Relaxed structures from a DFT study of atomic O adsorbed on TiN(111), with a full layer of O in the places of the next N, and H on one O in three

They can include metastable forms and reference structures, such as a clean host or a free molecule. Learned potentials proposed many of the starting structures, and made any amorphous part.

A slab (H4N36O25Ti48), relaxed in r2SCAN+rVV10 with the first 48 atoms held:
113
Lattice="10.3475 0 0 -5.1737 8.9612 0 0 0 27" pbc="T T F"
O 1.725 0 5
O 6.898 0 5
O -0.862 1.494 5
O 4.311 1.494 5
O 1.725 2.987 5
O 6.898 2.987 5
O -0.862 4.481 5
O 4.311 4.481 5
O -3.449 5.974 5
O 1.725 5.974 5
O -0.862 7.468 5
O 4.311 7.468 5
Ti 3.449 0 5.95
Ti 8.623 0 5.95
Ti 0.862 1.494 5.95
Ti 6.036 1.494 5.95
Ti -1.725 2.987 5.95
Ti 3.449 2.987 5.95
Ti 0.862 4.481 5.95
Ti 6.036 4.481 5.95
Ti -1.725 5.974 5.95
Ti 3.449 5.974 5.95
Ti -4.311 7.468 5.95
Ti 0.862 7.468 5.95
N 0 0 7.17
N 5.174 0 7.17
N 2.587 1.494 7.17
N 7.761 1.494 7.17
N 0 2.987 7.17
N 5.174 2.987 7.17
N -2.587 4.481 7.17
N 2.587 4.481 7.17
N 0 5.974 7.17
N 5.174 5.974 7.17
N -2.587 7.468 7.17
N 2.587 7.468 7.17
Ti 1.725 0 8.389
Ti 6.898 0 8.389
Ti -0.862 1.494 8.389
Ti 4.311 1.494 8.389
Ti 1.725 2.987 8.389
Ti 6.898 2.987 8.389
Ti -0.862 4.481 8.389
Ti 4.311 4.481 8.389
Ti -3.449 5.974 8.389
Ti 1.725 5.974 8.389
Ti -0.862 7.468 8.389
Ti 4.311 7.468 8.389
N 0.872 1.479 9.6
N 6.042 1.516 9.602
N -1.717 2.993 9.619
N 3.457 2.99 9.62
N 0.856 4.478 9.618
N 6.043 4.486 9.617
N -1.727 5.979 9.611
N 3.428 5.981 9.604
N -4.305 7.465 9.613
N 0.853 7.465 9.618
N -1.724 8.953 9.61
N 3.444 8.958 9.62
Ti 5.194 0.045 10.794
Ti 2.596 1.48 10.833
Ti 7.759 1.514 10.842
Ti 0.033 2.94 10.817
Ti 2.573 4.49 10.845
Ti 5.123 5.978 10.796
Ti -5.166 8.947 10.835
Ti 5.202 3.018 10.859
Ti -2.547 4.515 10.879
Ti -0.048 5.959 10.874
Ti -2.567 7.437 10.895
Ti 2.55 7.463 10.855
N -0.832 4.431 12.029
N 6.851 5.982 12.019
N -0.847 7.511 12.021
N -0.851 1.506 12.066
N 4.32 1.495 12.068
N 1.708 2.986 12.068
N 6.891 2.991 12.069
N 4.319 4.474 12.07
N 1.726 5.982 12.068
N 4.306 7.462 12.071
N -3.443 8.951 12.054
N 1.729 8.952 12.068
Ti 8.567 3.035 13.212
Ti 0.852 4.557 13.216
Ti 6.101 4.573 13.201
Ti 0.752 7.46 13.197
Ti 8.678 0.076 13.258
Ti 0.916 1.415 13.259
Ti 6.069 1.399 13.274
Ti 3.363 2.984 13.253
Ti 3.522 5.903 13.276
Ti -4.295 7.453 13.253
Ti -1.712 8.94 13.254
O 2.594 1.492 14.249
O 7.761 1.494 14.243
O 2.582 4.479 14.242
O 5.168 8.954 14.25
O 5.187 5.977 14.267
O -0.009 8.952 14.266
O 0.001 2.981 14.381
O 5.178 2.988 14.362
O 7.756 4.472 14.378
O 0.014 5.976 14.381
O -2.602 7.492 14.395
O 2.582 7.464 14.361
Ti -1.735 5.998 14.966
H 0.019 2.936 15.343
H 5.18 3.011 15.324
H 2.549 7.47 15.323
O -1.713 5.962 16.777
H -2.117 6.605 17.364

A slab (H4N36O24Ti48), relaxed in r2SCAN+rVV10 with the first 48 atoms held:
112
Lattice="10.3475 0 0 -5.1737 8.9612 0 0 0 27" pbc="T T F"
O 1.725 0 5
O 6.898 0 5
O -0.862 1.494 5
O 4.311 1.494 5
O 1.725 2.987 5
O 6.898 2.987 5
O -0.862 4.481 5
O 4.311 4.481 5
O -3.449 5.974 5
O 1.725 5.974 5
O -0.862 7.468 5
O 4.311 7.468 5
Ti 3.449 0 5.95
Ti 8.623 0 5.95
Ti 0.862 1.494 5.95
Ti 6.036 1.494 5.95
Ti -1.725 2.987 5.95
Ti 3.449 2.987 5.95
Ti 0.862 4.481 5.95
Ti 6.036 4.481 5.95
Ti -1.725 5.974 5.95
Ti 3.449 5.974 5.95
Ti -4.311 7.468 5.95
Ti 0.862 7.468 5.95
N 0 0 7.17
N 5.174 0 7.17
N 2.587 1.494 7.17
N 7.761 1.494 7.17
N 0 2.987 7.17
N 5.174 2.987 7.17
N -2.587 4.481 7.17
N 2.587 4.481 7.17
N 0 5.974 7.17
N 5.174 5.974 7.17
N -2.587 7.468 7.17
N 2.587 7.468 7.17
Ti 1.725 0 8.389
Ti 6.898 0 8.389
Ti -0.862 1.494 8.389
Ti 4.311 1.494 8.389
Ti 1.725 2.987 8.389
Ti 6.898 2.987 8.389
Ti -0.862 4.481 8.389
Ti 4.311 4.481 8.389
Ti -3.449 5.974 8.389
Ti 1.725 5.974 8.389
Ti -0.862 7.468 8.389
Ti 4.311 7.468 8.389
N 0.868 1.49 9.617
N 6.028 1.498 9.619
N -1.718 2.985 9.619
N 3.457 2.982 9.619
N 0.867 4.46 9.603
N 6.044 4.494 9.598
N -1.722 5.982 9.613
N 3.444 5.978 9.619
N -4.306 7.474 9.613
N 0.856 7.471 9.617
N -1.727 8.958 9.609
N 3.429 8.956 9.603
Ti 7.744 1.485 10.839
Ti 5.202 3.038 10.825
Ti -2.582 4.494 10.832
Ti 2.587 4.462 10.84
Ti 0.022 5.932 10.808
Ti 5.184 5.985 10.831
Ti 5.127 8.959 10.808
Ti 5.128 0.012 10.875
Ti 2.62 1.46 10.876
Ti 0.024 2.961 10.854
Ti -2.566 7.504 10.889
Ti 2.552 7.475 10.853
N 4.337 1.538 12.034
N -0.854 7.439 12.027
N -3.478 8.954 12.031
N -0.857 1.501 12.068
N 1.713 2.987 12.07
N 6.88 2.992 12.07
N -0.857 4.48 12.062
N 4.325 4.468 12.07
N -3.442 5.989 12.054
N 1.728 5.983 12.069
N 4.309 7.472 12.062
N 1.73 8.951 12.07
Ti 0.929 1.401 13.207
Ti 6.028 1.421 13.215
Ti 3.39 2.944 13.217
Ti 8.542 2.994 13.244
Ti 3.494 5.907 13.242
Ti -1.698 5.969 13.233
Ti 0.749 7.478 13.206
Ti 6.016 7.488 13.24
Ti 8.684 0.084 13.277
Ti 0.901 4.576 13.278
Ti 6.09 4.573 13.275
O 7.753 1.492 14.248
O 2.588 4.475 14.248
O -2.582 4.494 14.258
O -0.028 5.979 14.279
O 5.181 5.984 14.256
O -5.161 8.941 14.27
O 2.576 1.502 14.368
O 0.003 2.981 14.363
O 5.176 2.993 14.377
O 2.582 7.468 14.362
O 0.009 8.953 14.362
Ti -1.806 8.822 14.649
H -0.001 2.948 15.325
H 5.182 3.006 15.339
H 2.582 7.451 15.324
O -2.14 8.273 16.326
H -1.76 7.532 16.804

A slab (H4N36O25Ti48), relaxed in rev-vdW-DF2 with the first 48 atoms held:
113
Lattice="10.362 0 0 -5.181 8.9737 0 0 0 27.0378" pbc="T T F"
O 1.727 0 5.007
O 6.908 0 5.007
O -0.863 1.496 5.007
O 4.317 1.496 5.007
O 1.727 2.991 5.007
O 6.908 2.991 5.007
O -0.863 4.487 5.007
O 4.317 4.487 5.007
O -3.454 5.982 5.007
O 1.727 5.982 5.007
O -0.863 7.479 5.007
O 4.317 7.479 5.007
Ti 3.454 0 5.958
Ti 8.635 0 5.958
Ti 0.863 1.496 5.958
Ti 6.045 1.496 5.958
Ti -1.727 2.991 5.958
Ti 3.454 2.991 5.958
Ti 0.863 4.487 5.958
Ti 6.045 4.487 5.958
Ti -1.727 5.982 5.958
Ti 3.454 5.982 5.958
Ti -4.317 7.479 5.958
Ti 0.863 7.479 5.958
N 0 0 7.18
N 5.181 0 7.18
N 2.591 1.496 7.18
N 7.772 1.496 7.18
N 0 2.991 7.18
N 5.181 2.991 7.18
N -2.591 4.487 7.18
N 2.591 4.487 7.18
N 0 5.982 7.18
N 5.181 5.982 7.18
N -2.591 7.479 7.18
N 2.591 7.479 7.18
Ti 1.727 0 8.401
Ti 6.908 0 8.401
Ti -0.863 1.496 8.401
Ti 4.317 1.496 8.401
Ti 1.727 2.991 8.401
Ti 6.908 2.991 8.401
Ti -0.863 4.487 8.401
Ti 4.317 4.487 8.401
Ti -3.454 5.982 8.401
Ti 1.727 5.982 8.401
Ti -0.863 7.479 8.401
Ti 4.317 7.479 8.401
N 0.871 1.493 9.631
N 6.037 1.5 9.632
N -1.72 2.991 9.633
N 3.461 2.987 9.632
N 0.87 4.466 9.615
N 6.053 4.502 9.611
N -1.726 5.99 9.626
N 3.45 5.989 9.633
N -4.312 7.483 9.626
N 0.857 7.484 9.631
N -1.729 8.97 9.623
N 3.433 8.969 9.615
Ti 5.209 3.04 10.835
Ti -2.583 4.499 10.847
Ti 0.023 5.94 10.812
Ti 5.188 5.995 10.847
Ti 5.133 8.973 10.811
Ti 5.137 0.019 10.887
Ti 2.629 1.467 10.887
Ti 7.759 1.487 10.855
Ti 0.025 2.971 10.873
Ti 2.589 4.472 10.855
Ti -2.571 7.512 10.91
Ti 2.56 7.49 10.873
N 4.342 1.539 12.047
N -0.849 7.439 12.036
N -3.495 8.966 12.036
N -0.855 1.504 12.083
N 1.719 2.99 12.084
N 6.89 2.994 12.082
N -0.854 4.487 12.084
N 4.329 4.473 12.082
N -3.447 5.995 12.067
N 1.73 5.995 12.083
N 4.313 7.486 12.084
N 1.729 8.967 12.084
Ti 0.928 1.407 13.215
Ti 6.033 1.429 13.23
Ti 3.402 2.948 13.23
Ti 0.754 7.489 13.215
Ti 8.701 0.082 13.298
Ti 8.551 3.001 13.267
Ti 0.901 4.585 13.298
Ti 6.096 4.576 13.283
Ti 3.504 5.915 13.267
Ti -1.712 6.003 13.265
Ti -4.307 7.502 13.265
O 7.768 1.494 14.271
O -2.586 4.485 14.276
O 2.59 4.483 14.271
O -0.01 5.992 14.292
O 5.177 5.985 14.276
O -5.168 8.97 14.292
O 2.582 1.506 14.402
O 0.003 2.989 14.386
O 5.184 2.997 14.406
O -2.604 7.455 14.413
O 2.587 7.48 14.386
O 0.012 8.971 14.402
Ti -1.741 8.951 15.002
H 0.004 2.958 15.359
H 5.206 3.035 15.379
H 2.56 7.465 15.359
O 3.463 0.02 16.822
H -2.086 8.335 17.432

A slab (H4N36O25Ti48), relaxed in vdW-DF2 with the first 48 atoms held:
113
Lattice="10.6041 0 0 -5.3021 9.1834 0 0 0 27.6696" pbc="T T F"
O 1.768 0 5.124
O 7.069 0 5.124
O -0.883 1.531 5.124
O 4.418 1.531 5.124
O 1.768 3.061 5.124
O 7.069 3.061 5.124
O -0.883 4.592 5.124
O 4.418 4.592 5.124
O -3.535 6.122 5.124
O 1.768 6.122 5.124
O -0.883 7.653 5.124
O 4.418 7.653 5.124
Ti 3.534 0 6.098
Ti 8.837 0 6.098
Ti 0.883 1.531 6.098
Ti 6.186 1.531 6.098
Ti -1.768 3.061 6.098
Ti 3.534 3.061 6.098
Ti 0.883 4.592 6.098
Ti 6.186 4.592 6.098
Ti -1.768 6.122 6.098
Ti 3.534 6.122 6.098
Ti -4.418 7.653 6.098
Ti 0.883 7.653 6.098
N 0 0 7.348
N 5.302 0 7.348
N 2.651 1.531 7.348
N 7.953 1.531 7.348
N 0 3.061 7.348
N 5.302 3.061 7.348
N -2.651 4.592 7.348
N 2.651 4.592 7.348
N 0 6.122 7.348
N 5.302 6.122 7.348
N -2.651 7.653 7.348
N 2.651 7.653 7.348
Ti 1.768 0 8.597
Ti 7.069 0 8.597
Ti -0.883 1.531 8.597
Ti 4.418 1.531 8.597
Ti 1.768 3.061 8.597
Ti 7.069 3.061 8.597
Ti -0.883 4.592 8.597
Ti 4.418 4.592 8.597
Ti -3.535 6.122 8.597
Ti 1.768 6.122 8.597
Ti -0.883 7.653 8.597
Ti 4.418 7.653 8.597
N 0.89 4.568 9.839
N 6.196 4.609 9.835
N -1.765 6.13 9.848
N -4.413 7.659 9.848
N -1.771 9.178 9.844
N 3.511 9.177 9.839
N 0.89 1.527 9.854
N 6.178 1.536 9.855
N -1.76 3.061 9.86
N 3.543 3.057 9.855
N 3.53 6.129 9.86
N 0.877 7.657 9.854
Ti 5.242 0.025 11.145
Ti 2.702 1.491 11.145
Ti 7.93 1.518 11.101
Ti 0.036 3.028 11.133
Ti 5.34 3.127 11.092
Ti -2.637 4.611 11.095
Ti 2.652 4.566 11.101
Ti 0.024 6.068 11.055
Ti 5.312 6.144 11.095
Ti 2.604 7.667 11.133
Ti 5.243 9.177 11.055
Ti -2.625 7.697 11.183
N 4.454 1.593 12.314
N -3.528 6.134 12.35
N -0.859 7.599 12.303
N -3.594 9.178 12.303
N -0.876 1.536 12.368
N 1.763 3.058 12.366
N 7.054 3.067 12.365
N -0.871 4.59 12.366
N 4.431 4.582 12.365
N 1.768 6.131 12.368
N 4.411 7.663 12.366
N 1.767 9.178 12.365
Ti 0.97 1.434 13.519
Ti 6.165 1.445 13.54
Ti 3.47 3 13.54
Ti 0.757 7.679 13.518
Ti 8.929 0.097 13.629
Ti 8.739 3.076 13.578
Ti 0.921 4.72 13.629
Ti 6.245 4.696 13.603
Ti 3.596 6.045 13.578
Ti -1.759 6.156 13.582
Ti -4.393 7.677 13.582
O 7.949 1.526 14.574
O -2.644 4.593 14.586
O 2.649 4.585 14.574
O -0.011 6.133 14.606
O 5.299 6.129 14.586
O -5.287 9.179 14.606
O 2.658 1.516 14.725
O 0.007 3.061 14.699
O 5.307 3.07 14.721
O -2.65 7.655 14.74
O 2.647 7.659 14.699
O -0.016 9.182 14.725
Ti -1.779 9.162 15.38
H 0.006 3.024 15.668
H 5.324 3.099 15.691
H 2.614 7.64 15.668
O 3.562 0.036 17.227
H -2.104 8.601 17.875

A slab (H4N36O25Ti48), relaxed in RPBE with the first 48 atoms held:
113
Lattice="10.4686 0 0 -5.2343 9.066 0 0 0 27.3159" pbc="T T F"
O 1.745 0 5.059
O 6.979 0 5.059
O -0.872 1.512 5.059
O 4.361 1.512 5.059
O 1.745 3.022 5.059
O 6.979 3.022 5.059
O -0.872 4.533 5.059
O 4.361 4.533 5.059
O -3.489 6.044 5.059
O 1.745 6.044 5.059
O -0.872 7.555 5.059
O 4.361 7.555 5.059
Ti 3.489 0 6.02
Ti 8.724 0 6.02
Ti 0.872 1.512 6.02
Ti 6.107 1.512 6.02
Ti -1.745 3.022 6.02
Ti 3.489 3.022 6.02
Ti 0.872 4.533 6.02
Ti 6.107 4.533 6.02
Ti -1.745 6.044 6.02
Ti 3.489 6.044 6.02
Ti -4.361 7.555 6.02
Ti 0.872 7.555 6.02
N 0 0 7.254
N 5.234 0 7.254
N 2.617 1.512 7.254
N 7.852 1.512 7.254
N 0 3.022 7.254
N 5.234 3.022 7.254
N -2.617 4.533 7.254
N 2.617 4.533 7.254
N 0 6.044 7.254
N 5.234 6.044 7.254
N -2.617 7.555 7.254
N 2.617 7.555 7.254
Ti 1.745 0 8.487
Ti 6.979 0 8.487
Ti -0.872 1.512 8.487
Ti 4.361 1.512 8.487
Ti 1.745 3.022 8.487
Ti 6.979 3.022 8.487
Ti -0.872 4.533 8.487
Ti 4.361 4.533 8.487
Ti -3.489 6.044 8.487
Ti 1.745 6.044 8.487
Ti -0.872 7.555 8.487
Ti 4.361 7.555 8.487
N 0.879 1.509 9.729
N 6.1 1.517 9.731
N -1.737 3.022 9.733
N 3.498 3.019 9.731
N 0.878 4.511 9.714
N 6.116 4.549 9.71
N -1.742 6.051 9.725
N 3.486 6.051 9.733
N -4.357 7.56 9.725
N 0.867 7.56 9.729
N -1.747 9.062 9.722
N 3.467 9.06 9.714
Ti 0.023 5.999 10.92
Ti 5.183 9.063 10.92
Ti 5.186 0.022 10.999
Ti 2.66 1.48 10.999
Ti 7.837 1.501 10.965
Ti 0.03 2.998 10.992
Ti 5.266 3.077 10.952
Ti -2.608 4.548 10.958
Ti 2.615 4.516 10.965
Ti 5.243 6.059 10.958
Ti -2.597 7.59 11.029
Ti 2.581 7.569 10.992
N -0.862 1.52 12.211
N 4.389 1.559 12.168
N 1.74 3.019 12.213
N 6.962 3.025 12.21
N -0.862 4.534 12.211
N 4.374 4.519 12.21
N -3.482 6.058 12.193
N 1.747 6.057 12.211
N -0.855 7.514 12.158
N 4.357 7.564 12.211
N -3.534 9.06 12.157
N 1.745 9.06 12.213
Ti 0.945 1.413 13.346
Ti 0.751 7.569 13.346
Ti 8.803 0.095 13.44
Ti 6.093 1.435 13.362
Ti 3.43 2.972 13.362
Ti 8.628 3.036 13.403
Ti 0.915 4.649 13.44
Ti 6.167 4.637 13.422
Ti 3.549 5.968 13.403
Ti -1.727 6.067 13.396
Ti -4.351 7.581 13.395
O 7.851 1.508 14.413
O -2.615 4.531 14.422
O 2.615 4.532 14.413
O 5.231 6.045 14.422
O -0.01 6.053 14.436
O -5.221 9.062 14.436
O 0.003 3.026 14.535
O 2.619 7.559 14.535
O 2.614 1.51 14.556
O 5.239 3.03 14.554
O -2.625 7.542 14.573
O 0.001 9.063 14.556
Ti -1.759 9.04 15.175
H 0.001 2.995 15.504
H 5.258 3.063 15.523
H 2.592 7.543 15.504
O 3.504 0.024 17.015
H -2.128 8.424 17.594
